Relaxed surfaces of Sc5Pt9Si7 (P-6)

Miller indices refer to the conventional cell with roughly a = 10.0 Å, c = 3.9 Å. A slab's termination, or an adsorbate's site, needn't be the most stable one. Unless it was free, the lattice is the bulk crystal's, which may come from another functional.

A (10-10) slab (18 Pt, 10 Sc and 14 Si atoms), relaxed in r2SCAN with the first 20 atoms held:
42
Lattice="3.8975 0 0 0 9.96 0 0 0 31.5972" pbc="T T F"
Pt 1.949 5.172 12.781
Si 1.949 7.67 13.048
Sc 0 0 13.2
Pt 1.949 2.402 13.348
Si 0 4.289 14.004
Pt 0 6.698 14.208
Pt 1.949 8.631 15.207
Si 1.949 1.012 15.26
Pt 0 2.503 15.522
Sc 1.949 4.98 16.076
Si 0 7.119 16.512
Sc 0 9.859 16.966
Pt 1.949 2.031 17.557
Si 0 3.532 17.71
Pt 1.949 7.737 17.889
Pt 0 5.739 18.497
Si 1.949 0 18.951
Pt 1.949 3.907 19.672
Sc 0 1.769 19.856
Si 1.949 6.257 19.92
Si 0 2.083 7.9
Sc 1.949 0.092 7.956
Sc 0 4.998 8.436
Si 0 8.327 8.736
Pt 1.949 7.004 9.011
Pt 1.949 2.795 9.164
Pt 0 0.771 9.972
Si 1.949 4.987 10.328
Pt 1.949 8.909 11.084
Sc 0 6.832 11.213
Si 1.949 1.283 11.316
Sc 0 3.316 11.381
Sc 0 8.314 20.058
Pt 1.949 0.187 21.4
Si 1.949 2.696 21.655
Sc 0 5.06 21.924
Pt 1.949 7.411 21.951
Pt 0 1.852 22.702
Si 0 9.344 22.705
Pt 1.949 3.839 23.652
Si 1.949 6.083 24.021
Pt 0 7.343 24.011

A (12-31) slab (45 Pt, 25 Sc and 35 Si atoms), relaxed in r2SCAN with the first 36 atoms held:
105
Lattice="10.6954 0 0 1.797 12.5193 0 0 0 27.0599" pbc="T T F"
Sc 3.927 4.612 11.421
Pt 7.323 12.281 11.357
Si 3.994 1.687 11.499
Si 3.696 10.228 11.457
Sc 9.502 10.314 11.626
Si 7.853 0.605 11.791
Pt 6.237 2.463 11.956
Pt 10.456 7.484 12.108
Pt 0.911 4.891 12.451
Pt 1.527 2.051 12.751
Si 5.21 6.793 12.892
Pt 7.328 4.977 12.968
Si 7.145 10.538 13.088
Sc 4.881 12.157 13.137
Sc 7.761 7.829 13.251
Pt 5.075 9.22 13.3
Sc 9.275 2.631 13.505
Si 9.508 5.632 13.517
Pt 10.783 12.067 13.546
Si 11.144 9.301 13.624
Pt 2.503 10.426 13.607
Pt 4.106 2.392 13.857
Sc 2.507 7.242 13.922
Si 0.479 0.339 13.957
Si 2.573 4.317 13.999
Sc 6.285 0.425 14.127
Si 6.433 3.236 14.291
Pt 4.817 5.094 14.457
Pt 9.036 10.114 14.609
Pt 10.186 7.522 14.952
Pt 10.802 4.682 15.252
Si 3.789 9.423 15.393
Pt 5.907 7.608 15.468
Si 3.927 0.65 15.589
Sc 1.664 2.268 15.638
Sc 6.341 10.46 15.752
Pt 5.431 12.074 7.584
Si 8.176 1.619 8.047
Si 9.828 5.363 7.994
Sc 7.694 6.951 8.134
Pt 6.066 9.477 8.083
Sc 10.635 2.711 8.225
Pt 11.914 12.459 8.219
Si 1.668 0.414 8.433
Pt 7.937 3.958 8.358
Si 3.209 4.19 8.624
Pt 5.331 5.063 8.657
Si 5.075 7.498 8.837
Sc 3.289 9.935 8.78
Si 7.292 11.539 8.892
Sc 5.442 1.979 9.047
Pt 2.938 6.585 8.962
Sc 10.957 7.584 9.013
Pt 8.822 9.59 8.951
Si 11.098 10.428 9.197
Pt 9.445 12.307 9.441
Pt 0.976 4.801 9.521
Pt 2.413 2.301 9.785
Pt 4.686 12.02 10.333
Si 6.657 4.149 10.358
Pt 8.78 2.298 10.49
Si 8.585 7.852 10.567
Sc 6.319 9.51 10.66
Sc 9.175 5.168 10.752
Pt 6.489 6.587 10.803
Si 10.961 2.988 10.996
Pt 1.514 9.432 11.05
Sc 1.801 12.505 11.034
Si 1.839 6.706 11.114
Pt 3.946 7.838 11.153
Pt 3.649 11.843 15.819
Sc 7.841 5.288 15.902
Si 8.119 8.277 16.037
Pt 9.937 0.534 16.067
Pt 7.534 2.138 16.054
Si 9.656 11.909 16.132
Sc 11.815 9.949 16.346
Pt 2.686 4.949 16.376
Si 9.731 2.985 16.455
Si 1.163 6.884 16.453
Sc 4.824 3.003 16.635
Si 4.973 5.846 16.759
Pt 3.412 7.71 16.917
Pt 5.801 0.279 17.277
Pt 8.694 10.175 17.581
Pt 9.312 7.409 17.886
Pt 4.464 10.225 18.007
Si 2.398 12.156 17.951
Pt 0.394 1.999 18.205
Sc 10.932 4.958 18.21
Sc 6.274 7.949 18.245
Sc 3.099 0.632 18.251
Si 2.363 3.302 18.284
Pt 6.207 4.782 18.443
Si 6.624 10.921 18.442
Pt 8.631 3.369 18.524
Sc 8.637 0.171 18.622
Si 6.635 2.152 18.681
Pt 1.291 7.591 18.675
Si 8.284 5.665 18.855
Si 10.405 9.388 18.979
Sc 3.641 5.643 19.12
Pt 1.815 10.281 19.137
Pt 4.446 2.846 19.284
Si 3.495 8.439 19.35

A (20-21) slab (36 Pt, 20 Sc and 28 Si atoms), relaxed in r2SCAN with the first 29 atoms held:
84
Lattice="9.96 0 0 4.98 11.6259 0 0 0 26.4014" pbc="T T F"
Pt 4.788 4.231 11.506
Si 2.29 4.033 11.685
Pt 12.909 9.7 11.817
Pt 7.457 0.891 11.898
Pt 7.558 3.81 11.886
Sc 3.211 6.688 11.912
Sc 6.648 6.559 12.029
Pt 7.203 9.454 12.039
Si 2.841 0.156 12.562
Si 4.98 8.666 12.751
Sc 5.081 11.445 12.867
Pt 1.329 2.431 13.133
Si 8.948 2.392 13.168
Sc 9.96 5.226 13.233
Pt 11.033 8.131 13.235
Si 8.683 7.947 13.401
Si 11.408 10.893 13.365
Sc 4.98 1.787 13.715
Si 5.671 4.63 13.772
Pt 3.262 4.479 13.909
Pt 9.201 10.309 13.893
Pt 4.788 6.844 14.398
Si 12.249 6.646 14.577
Pt 7.929 0.688 14.708
Pt 7.457 3.504 14.79
Pt 7.558 6.424 14.778
Sc 13.171 9.302 14.804
Pt 2.223 0.441 14.931
Sc 6.648 9.172 14.921
Si 8.685 2.796 7.673
Pt 11.01 3.066 7.726
Sc 9.947 0.285 7.826
Si 11.328 5.601 7.759
Si 10.781 11.124 7.993
Pt 9.084 5.027 8.195
Sc 10.026 8.075 8.225
Pt 8.512 10.805 8.321
Si 2.484 1.379 8.567
Pt 4.875 1.604 8.761
Pt 7.605 1.154 8.87
Pt 12.837 7.035 8.986
Pt 12.451 9.892 8.953
Sc 6.608 3.922 9.098
Sc 3.236 4.067 9.082
Pt 7.213 6.802 9.231
Si 7.738 9.088 9.648
Si 4.981 6.076 9.671
Sc 5.006 8.786 9.923
Pt 6.308 11.41 10.078
Si 13.881 11.362 10.287
Sc 10.053 2.563 10.414
Pt 11.011 5.494 10.39
Si 8.672 5.317 10.519
Si 11.467 8.299 10.473
Si 5.668 2.057 10.916
Sc 9.926 10.724 10.927
Pt 3.214 1.843 10.997
Pt 9.245 7.689 11.028
Si 2.828 2.795 15.485
Si 4.994 11.284 15.633
Sc 10.038 2.407 15.793
Pt 11.24 5.064 16.008
Sc 9.984 7.887 16.033
Si 8.919 4.992 16.065
Pt 11.042 10.777 16.129
Si 6.454 1.848 16.328
Si 8.722 10.59 16.432
Sc 5.016 4.415 16.575
Pt 4.237 1.339 16.681
Pt 3.355 7.042 16.789
Si 5.742 7.184 16.776
Pt 4.711 9.469 17.195
Si 12.202 9.174 17.44
Pt 7.499 8.829 17.497
Pt 8.017 3.173 17.565
Sc 8.222 0.214 17.677
Pt 2.07 2.95 17.744
Pt 7.604 6.014 17.713
Sc 1.611 0.02 17.845
Si 2.656 5.234 18.188
Pt 11.275 7.276 18.547
Si 9.949 2.038 18.604
Sc 9.943 4.803 18.707
Si 9.02 7.571 18.787

A (10-11) slab (27 Pt, 15 Sc and 21 Si atoms), relaxed in r2SCAN with the first 21 atoms held:
63
Lattice="9.96 0 0 4.98 9.4653 0 0 0 24.9633" pbc="T T F"
Sc 9.96 1.605 11.002
Pt 12.909 6.298 11.02
Pt 7.203 5.995 11.156
Si 5.671 0.872 11.333
Pt 3.262 0.687 11.417
Si 4.98 5.027 11.594
Pt 11.033 4.37 11.891
Si 8.683 4.145 11.993
Pt 12.437 8.955 11.958
Si 7.821 8.052 12.366
Pt 4.788 2.789 12.605
Sc 5.081 7.638 12.552
Si 2.29 2.547 12.715
Pt 7.558 2.273 12.838
Si 11.408 6.961 12.859
Pt 9.201 6.243 13.183
Si 8.948 0.531 13.626
Pt 1.329 0.579 13.604
Sc 3.211 5.005 13.742
Sc 6.648 4.846 13.814
Sc 9.96 9.252 13.962
Pt 3.16 4.696 7.743
Si 5.023 3.295 7.768
Pt 7.08 4.36 7.765
Sc 9.915 0.19 7.924
Si 10.828 8.897 7.878
Pt 8.558 8.505 8.184
Si 8.547 2.589 8.33
Pt 12.437 7.385 8.446
Pt 10.919 2.731 8.534
Si 7.827 6.407 8.768
Si 2.441 0.981 9.031
Sc 5.065 6.005 8.984
Pt 4.854 1.317 9.055
Si 11.336 5.39 9.153
Pt 7.602 0.653 9.265
Pt 9.198 4.611 9.647
Pt 6.308 8.453 9.933
Sc 3.231 3.461 10.15
Si 13.906 8.336 10.114
Sc 6.646 3.26 10.244
Sc 9.962 7.529 10.461
Sc 10.02 3.265 14.445
Pt 12.905 7.92 14.564
Si 5.768 2.5 14.805
Pt 7.143 7.548 14.757
Pt 3.321 2.237 14.918
Si 4.939 6.608 15.138
Pt 11.093 5.931 15.38
Si 8.771 5.739 15.633
Pt 7.516 1.07 15.65
Si 2.714 0.136 15.965
Pt 7.51 3.782 16.241
Si 2.26 4.034 16.246
Sc 4.941 9.144 16.154
Pt 4.736 4.322 16.258
Pt 9.341 8.008 16.484
Si 11.609 8.529 16.627
Pt 1.372 1.939 16.842
Sc 4.943 1.486 17.082
Si 9.092 2.308 17.065
Sc 6.544 6.089 17.207
Sc 13.132 6.429 17.157

A (11-21) slab (36 Pt, 20 Sc and 28 Si atoms), relaxed in r2SCAN with the first 32 atoms held:
84
Lattice="10.6954 0 0 -3.2173 10.2 0 0 0 27.1849" pbc="T T F"
Si -0.479 2.829 11.376
Si -0.572 6.847 11.357
Sc 4.41 2.979 11.493
Pt 4.877 5.942 11.881
Si 6.768 4.369 12
Pt 0.714 4.9 11.991
Sc 2.13 7.769 12
Si 6.702 0.154 12.216
Sc 7.572 6.996 12.444
Pt 5.147 8.724 12.475
Pt -1.27 9.214 12.661
Pt 9.169 1.311 12.818
Pt 4.458 0.451 13.067
Pt 6.589 2.329 13.369
Si 7.245 9.624 13.411
Sc 1.42 1.937 13.534
Sc 9.031 4.1 13.596
Pt 3.13 4.518 13.589
Pt -0.437 6.772 13.817
Si 4.189 7.074 13.96
Si 4.263 2.59 14.282
Si 0.941 4.766 14.445
Si 0.848 8.784 14.427
Sc 5.831 4.916 14.562
Pt 6.297 7.88 14.951
Si 8.188 6.306 15.069
Pt 2.134 6.837 15.061
Sc 3.551 9.706 15.069
Si 8.122 2.091 15.285
Pt 9.784 0.461 15.545
Sc -1.703 8.933 15.513
Pt 3.368 0.951 15.73
Pt 0.354 0.854 7.846
Pt 7.449 2.906 7.959
Si 1.422 3.147 7.962
Si -1.983 8.984 8.241
Si 8.683 0.843 8.352
Si 8.62 4.994 8.366
Sc 3.037 0.993 8.466
Si 5.311 2.451 8.784
Pt -0.705 3.091 8.94
Pt 3.437 3.97 8.881
Sc 0.666 5.741 9.102
Si 2.15 8.561 9.174
Sc 6.032 5.055 9.34
Pt 3.609 6.83 9.493
Pt 8.101 7.156 9.477
Pt -0.141 8.672 9.836
Pt 4.444 9.549 9.844
Si 5.833 7.688 10.161
Pt 5.112 0.473 10.28
Sc 10.586 0.015 10.537
Sc 7.548 2.191 10.527
Pt 1.689 2.535 10.552
Pt 8.832 4.824 10.848
Si 2.778 5.107 10.864
Si 2.841 0.617 11.207
Pt -0.112 3.244 15.847
Pt 5.904 2.309 16.125
Si 1.173 1.369 16.449
Pt 8.08 4.247 16.413
Sc 2.845 3.841 16.51
Sc -0.275 5.982 16.724
Pt 4.603 6.415 16.72
Pt 0.883 8.717 16.961
Si 5.654 8.959 17.095
Si 5.78 4.416 17.276
Si 2.386 6.757 17.478
Si 5.498 0.554 17.699
Sc 7.252 6.801 17.705
Sc 8.34 1.429 17.932
Pt -2.994 9.823 17.943
Pt 3.533 8.818 17.996
Si -1.225 8.31 18.37
Sc 2.852 0.634 18.521
Pt 0.639 2.393 18.537
Pt 4.721 2.723 18.631
Si 9.441 3.837 18.596
Pt 1.438 5.123 18.914
Pt 7.01 4.603 19.215
Pt -1.239 6.079 19.239
Sc 4.26 5.444 19.296
Si 2.623 3.18 19.538
Sc 1.005 7.622 19.608
